Relaxed structures: Cmcm FeAl6(111) on P-62m TaN(10-11)

3 cells of FeAl6(111) on 5 of TaN(10-11), with [01-1] along [10-1-2]; the film is strained by −0.2% and −4.0% in the plane and +1.8% along its normal. The learned potential PET-MAD placed the film on the substrate, for up to three pairs of terminations. DFT then relaxed up to 6 Å on each side of the interface, with the rest of the substrate held and the rest of the film rigid, and the same atoms of each slab alone.

The interface (108 Al, 18 Fe, 75 N and 75 Ta atoms), relaxed in r2SCAN+rVV10:
276
Lattice="0 10.7074 0 -12.9818 5.3537 0 0 0 38.4" pbc="T T F"
N -9.414 4.712 7.022
N -4.221 4.712 7.022
N -12.01 10.066 7.022
N -6.817 10.066 7.022
N -1.625 10.066 7.022
Ta -5.154 3.071 7.62
Ta -12.943 8.425 7.62
Ta -7.75 8.425 7.62
Ta -2.557 8.425 7.62
Ta -10.347 13.779 7.62
N -12.382 6.369 7.807
N -7.19 6.369 7.807
N -1.997 6.369 7.807
N -9.786 11.723 7.807
N -4.593 11.723 7.807
Ta -10.391 6.194 7.901
Ta -5.198 6.194 7.901
Ta -0.005 6.194 7.901
Ta -7.794 11.548 7.901
Ta -2.601 11.548 7.901
Ta -7.766 4.362 8.277
Ta -2.573 4.362 8.277
Ta -10.362 9.716 8.277
Ta -5.169 9.716 8.277
Ta -12.958 15.07 8.277
N -1.608 2.397 8.822
N -9.397 7.751 8.822
N -4.204 7.751 8.822
N -11.993 13.105 8.822
N -6.8 13.105 8.822
N -4.182 3.247 9.395
N -11.971 8.601 9.395
N -6.778 8.601 9.395
N -1.585 8.601 9.395
N -9.374 13.955 9.395
Ta -0.003 1.418 9.925
Ta -7.792 6.772 9.925
Ta -2.599 6.772 9.925
Ta -10.388 12.125 9.925
Ta -5.195 12.125 9.925
N -7.23 4.728 10.324
N -2.037 4.728 10.324
Ta -10.396 4.752 10.316
Ta -5.204 4.752 10.316
Ta -0.011 4.752 10.316
N -9.826 10.081 10.324
Ta -7.8 10.106 10.316
N -4.633 10.081 10.324
Ta -2.607 10.106 10.316
N -12.423 15.435 10.324
Ta -2.593 2.679 10.723
Ta -10.382 8.033 10.723
Ta -5.189 8.033 10.723
Ta -12.978 13.387 10.723
Ta -7.785 13.387 10.723
N -1.582 0.853 11.284
N -9.371 6.206 11.284
N -4.178 6.206 11.284
N -11.967 11.56 11.284
N -6.775 11.56 11.284
N -11.969 7.036 11.817
N -6.776 7.036 11.817
N -1.583 7.036 11.817
N -9.372 12.39 11.817
N -4.179 12.39 11.817
Ta -7.789 5.2 12.367
Ta -2.596 5.2 12.367
Ta -10.386 10.553 12.367
Ta -5.193 10.553 12.367
Ta 0 10.553 12.367
N -7.232 3.152 12.773
Ta -5.193 3.152 12.773
N -2.04 3.152 12.773
Ta 0 3.152 12.773
N -9.829 8.506 12.773
Ta -7.789 8.506 12.773
N -4.636 8.506 12.773
Ta -2.596 8.506 12.773
N -12.425 13.86 12.773
Ta -10.386 13.86 12.773
Ta -2.601 1.102 13.18
Ta -10.391 6.466 13.181
Ta -5.194 6.457 13.176
Ta -0.003 6.463 13.182
Ta -7.793 11.815 13.162
N -9.372 4.641 13.727
N -4.176 4.633 13.72
N -11.968 9.987 13.723
N -6.771 9.99 13.708
N -1.579 9.984 13.732
N -6.776 5.46 14.249
N -9.384 10.814 14.246
N -11.972 5.46 14.264
N -1.589 5.46 14.264
N -4.176 10.801 14.261
Ta -7.784 3.635 14.794
Ta -2.61 3.633 14.819
Ta -10.398 8.989 14.822
Ta -5.193 8.983 14.811
Ta -0.004 8.982 14.833
N -2.05 1.572 15.204
Ta -0.019 1.584 15.208
N -9.832 6.95 15.216
N -4.633 6.925 15.193
Ta -2.597 6.94 15.23
Ta -7.787 6.96 15.2
N -12.417 12.285 15.217
Ta -10.382 12.298 15.213
N -7.22 12.284 15.16
Ta -5.189 12.286 15.215
Ta -10.39 4.901 15.636
Ta -5.192 4.872 15.622
Ta -0.004 4.883 15.625
Ta -7.799 10.249 15.587
Ta -2.605 10.222 15.646
N -6.767 8.442 16.131
N -9.347 13.796 16.107
N -4.199 3.055 16.18
N -11.986 8.41 16.172
N -1.56 8.403 16.196
N -6.802 3.907 16.671
N -1.631 3.917 16.697
N -4.219 9.235 16.703
N -9.419 9.292 16.694
N -11.984 14.616 16.702
Ta -2.628 2.019 17.226
Ta -10.382 7.392 17.247
Ta -5.212 7.366 17.225
Ta -7.776 12.732 17.172
Ta -12.954 12.704 17.269
N -7.244 10.747 17.537
N -4.684 5.334 17.599
Ta -7.733 5.493 17.636
N -12.416 10.697 17.589
Ta -2.686 5.348 17.736
N -9.773 5.378 17.679
N -2.084 10.7 17.654
Ta -10.395 10.746 17.798
Ta -5.239 10.679 17.78
Ta -0.056 10.675 17.755
Ta -0.046 3.315 18.03
Ta -7.807 8.783 18.008
Ta -10.299 13.965 17.974
Ta -5.298 3.239 18.101
Ta -2.663 8.584 18.072
N -11.996 6.913 18.419
N -1.536 6.885 18.593
N -6.716 7.055 18.604
N -4.136 12.191 18.626
N -9.198 12.377 18.728
Al -2.847 10.833 19.586
Al -2.954 3.106 19.728
Al -9.702 5.283 19.795
Al -7.338 12.404 19.837
Al -4.885 7.949 19.946
Al -7.366 4.329 19.979
Al -11.93 14.269 19.986
Al -0.609 6.296 20.138
Al -12.033 6.43 20.189
Al -9.224 9.684 20.164
Al -7.634 7.258 20.299
Al -11.839 9.445 20.363
Al -6.566 9.936 20.445
Fe -4.899 11.95 20.439
Al -3.334 5.728 20.494
Al -10.952 11.855 20.498
Fe -9.334 13.627 20.463
Fe -0.746 10.146 20.656
Al -2.391 8.355 20.822
Al -5.249 3.453 21.09
Al -1.298 1.669 21.204
Al -1.366 4.188 21.502
Al -10.076 7.476 21.536
Al -5.743 5.877 21.577
Al -4.559 10.008 22.049
Fe -6.138 8.097 22.218
Al -0.272 8.229 22.206
Al -8.977 11.819 22.168
Fe -10.44 9.804 22.325
Fe -1.831 6.335 22.356
Al -6.327 12.053 22.395
Al -10.598 14.057 22.386
Al -7.928 3.707 22.491
Al -3.647 1.891 22.581
Al -2.023 10.318 22.554
Al -12.33 5.436 22.659
Al -8.077 6.506 22.841
Al -12.374 8.263 22.804
Al -8.105 9.336 22.783
Al -12.432 11.104 22.811
Al -3.725 4.737 22.9
Al -3.851 7.539 22.916
Al -1.484 1.848 24.183
Al -5.826 3.582 24.153
Al -1.549 4.664 24.217
Al -10.144 5.405 24.171
Al -5.906 6.426 24.2
Al -10.211 8.205 24.191
Al -1.725 7.471 24.549
Al -6.035 9.247 24.472
Al -10.378 11.023 24.517
Al -3.345 9.853 24.597
Al -7.635 11.611 24.555
Al -11.933 13.422 24.555
Fe -7.773 4.859 24.75
Fe -3.441 3.085 24.767
Fe -12.114 6.64 24.798
Al -9.357 13.619 24.843
Al -0.74 10.059 24.92
Al -5.054 11.85 24.869
Al -3.896 5.296 25.465
Al -8.223 7.081 25.465
Al -12.551 8.865 25.465
Al -4.17 7.763 25.876
Al -8.497 9.548 25.876
Al -12.825 11.332 25.876
Fe -0.304 8.184 26.544
Fe -4.631 9.968 26.544
Fe -8.959 11.753 26.544
Al -3.06 11.923 26.491
Al -7.388 13.708 26.491
Al -11.715 15.492 26.491
Al -0.438 1.436 26.738
Al -4.765 3.22 26.738
Al -9.092 5.005 26.738
Al -2.006 3.796 26.837
Al -6.333 5.581 26.837
Al -10.66 7.365 26.837
Al -2.193 6.606 27.18
Al -6.52 8.391 27.18
Al -2.258 9.444 27.163
Al -10.847 10.175 27.18
Al -6.585 11.229 27.163
Al -10.913 13.013 27.163
Al -0.021 6.476 28.522
Al -4.349 8.261 28.522
Al -8.676 10.045 28.522
Al -4.319 5.415 28.585
Al -8.646 7.2 28.585
Al -12.973 8.984 28.585
Al -0.131 9.25 28.777
Al -4.458 11.035 28.777
Al -8.785 12.819 28.777
Al -1.709 0.939 28.859
Al -6.037 2.724 28.859
Al -10.364 4.508 28.859
Fe -1.959 4.937 29.039
Fe -6.287 6.722 29.039
Fe -10.614 8.506 29.039
Al -3.399 2.935 29.122
Al -7.726 4.719 29.122
Al -12.053 6.504 29.122
Al -2.337 7.074 29.944
Al -6.664 8.859 29.944
Al -10.991 10.643 29.944
Al -2.557 9.552 30.212
Al -6.884 11.336 30.212
Al -11.212 13.121 30.212
Fe -3.09 11.781 30.719
Fe -7.417 13.565 30.719
Fe -11.744 15.35 30.719
Al -1.631 3.016 31.038
Al -5.958 4.8 31.038
Al -10.285 6.585 31.038
Al -0.485 5.521 31.096
Al -4.812 7.305 31.096
Al -9.14 9.09 31.096
Al -3.323 4.974 31.187
Al -7.65 6.758 31.187
Al -11.978 8.543 31.187
Al -0.73 0.495 31.373
Al -5.057 2.28 31.373
Al -9.384 4.065 31.373
Al -0.433 8.35 31.413
Al -4.76 10.135 31.413
Al -9.088 11.919 31.413

The strained slab of Cmcm FeAl6(111) alone (108 Al and 18 Fe atoms), relaxed in r2SCAN+rVV10:
126
Lattice="0 10.7074 0 -12.9818 5.3537 0 0 0 25.6" pbc="T T F"
Al -3.335 2.925 7.013
Al -7.662 4.709 7.013
Al -11.989 6.493 7.013
Al -3.04 10.85 7.077
Al -7.368 12.634 7.077
Al -11.695 14.418 7.078
Al -0.545 6.321 7.24
Al -4.873 8.104 7.239
Al -9.2 9.889 7.239
Al -3.34 5.779 7.354
Al -7.667 7.563 7.354
Al -11.995 9.348 7.354
Al -2.259 8.316 7.486
Al -6.586 10.1 7.486
Al -10.913 11.885 7.484
Fe -0.712 10.213 7.738
Fe -5.04 11.997 7.738
Fe -9.367 13.782 7.738
Al -1.204 1.751 8.243
Al -5.532 3.535 8.243
Al -9.86 5.319 8.244
Al -1.487 4.22 8.499
Al -5.815 6.004 8.5
Al -10.142 7.789 8.5
Al -0.377 8.322 9.28
Al -4.704 10.105 9.279
Al -9.031 11.89 9.279
Fe -1.871 6.356 9.454
Fe -6.199 8.141 9.454
Fe -10.526 9.925 9.454
Al -2.067 10.343 9.61
Al -6.394 12.127 9.61
Al -10.721 13.911 9.61
Al -3.674 2.014 9.691
Al -8.002 3.798 9.692
Al -12.329 5.583 9.691
Al -3.838 7.636 9.833
Al -8.165 9.421 9.833
Al -12.492 11.206 9.833
Al -3.782 4.825 9.933
Al -8.11 6.61 9.933
Al -12.437 8.395 9.933
Al -1.516 1.887 11.278
Al -5.843 3.671 11.278
Al -1.599 4.683 11.27
Al -10.17 5.456 11.278
Al -5.926 6.467 11.271
Al -10.253 8.252 11.271
Al -1.794 7.514 11.624
Al -6.121 9.299 11.624
Al -10.448 11.083 11.624
Al -3.375 9.879 11.704
Al -7.702 11.663 11.704
Al -12.03 13.448 11.704
Fe -3.482 3.124 11.914
Fe -7.809 4.908 11.914
Fe -12.136 6.693 11.914
Al -0.767 10.11 12.003
Al -5.094 11.895 12.003
Al -9.422 13.679 12.003
Al -3.945 5.343 12.586
Al -8.273 7.127 12.586
Al -12.6 8.912 12.586
Al -4.219 7.81 12.997
Al -8.547 9.595 12.997
Al -12.874 11.379 12.997
Al -3.11 11.97 13.612
Al -7.437 13.755 13.612
Al -11.764 15.539 13.612
Fe -0.353 8.23 13.665
Fe -4.681 10.015 13.665
Fe -9.008 11.8 13.665
Al -0.487 1.482 13.86
Al -4.814 3.267 13.86
Al -9.142 5.052 13.86
Al -2.055 3.843 13.959
Al -6.382 5.628 13.959
Al -10.709 7.412 13.959
Al -2.242 6.653 14.301
Al -6.569 8.438 14.301
Al -2.307 9.491 14.285
Al -10.897 10.222 14.301
Al -6.635 11.275 14.285
Al -10.962 13.06 14.285
Al -0.071 6.523 15.643
Al -4.398 8.307 15.643
Al -8.725 10.092 15.643
Al -0.041 3.677 15.707
Al -4.368 5.462 15.707
Al -8.695 7.247 15.707
Al -0.18 9.297 15.898
Al -4.508 11.082 15.898
Al -8.835 12.866 15.898
Al -1.759 0.986 15.98
Al -6.086 2.771 15.98
Al -10.413 4.555 15.98
Al -3.448 2.981 16.243
Al -7.775 4.766 16.243
Fe -2.009 4.984 16.161
Al -12.103 6.55 16.243
Fe -6.336 6.769 16.161
Fe -10.663 8.553 16.161
Al -2.386 7.121 17.066
Al -6.713 8.905 17.066
Al -11.04 10.69 17.066
Al -2.606 9.599 17.334
Al -6.934 11.383 17.334
Al -11.261 13.168 17.334
Fe -3.139 11.827 17.84
Fe -7.466 13.612 17.84
Fe -11.794 15.396 17.84
Al -1.68 3.062 18.16
Al -6.007 4.847 18.16
Al -0.535 5.567 18.217
Al -10.334 6.632 18.16
Al -4.862 7.352 18.217
Al -9.189 9.137 18.217
Al -3.372 5.021 18.308
Al -7.7 6.805 18.308
Al -12.027 8.59 18.308
Al -0.779 0.542 18.494
Al -5.106 2.327 18.494
Al -9.434 4.111 18.494
Al -0.482 8.397 18.534
Al -4.81 10.182 18.534
Al -9.137 11.966 18.534
